Relaxed point defects in W2NiPt3 (Pma2)

Each is one defect in a periodic cell, named by the atoms that it adds and removes. Nearby atoms may have rearranged, and its site needn't be the most stable one. Unless it was free, the lattice is the bulk crystal's, which may come from another functional.

One Ni vacancy (Ni7Pt24W16), relaxed in r2SCAN:
47
Lattice="0 4.7637 -8.1804 0 4.7637 8.1804 8.94 -4.7637 0" pbc="T T T"
Ni 7.811 -0.814 -5.471
Ni 5.579 0.8 -5.472
Ni 3.364 3.95 -5.471
W 3.347 1.5 -4.168
W 7.809 1.5 -4.184
W 1.117 3.251 -4.185
W 5.598 3.256 -4.171
Pt 1.117 5.618 -2.921
Pt 7.827 -0.851 -2.845
Pt 5.592 0.855 -2.839
Pt 3.348 3.913 -2.845
Pt 7.811 -3.228 -1.338
Pt 5.586 -1.528 -1.342
Pt 3.364 1.535 -1.338
Pt 7.832 1.52 -1.343
Pt 5.589 3.236 -1.342
Pt 1.117 3.251 -1.344
Pt 3.343 6.283 -1.343
Pt 1.117 7.985 -1.343
W 3.342 -0.852 0.041
W 7.827 -0.862 0.035
W 1.117 0.862 0.021
W 5.59 0.854 0.039
W 3.348 3.901 0.035
W 7.833 3.912 0.041
W 1.117 5.617 0.043
W 5.585 5.618 0.039
Pt 5.592 -1.534 1.435
Pt 7.83 1.533 1.44
Pt 5.583 3.23 1.435
Pt 3.345 6.296 1.44
Pt 7.852 -3.253 1.453
Pt 3.323 1.511 1.453
Pt 1.117 3.211 1.455
Pt 1.117 8.027 1.458
Ni 7.831 -0.81 2.709
Ni 5.596 0.8 2.708
Ni 3.344 3.953 2.709
Ni 1.117 5.565 2.719
W 3.366 1.5 3.996
W 7.828 1.5 4.012
W 1.117 3.274 4.013
W 5.577 3.256 4.009
Pt 7.824 -0.852 5.348
Pt 5.583 0.855 5.342
Pt 3.351 3.912 5.348
Pt 1.117 5.625 5.366
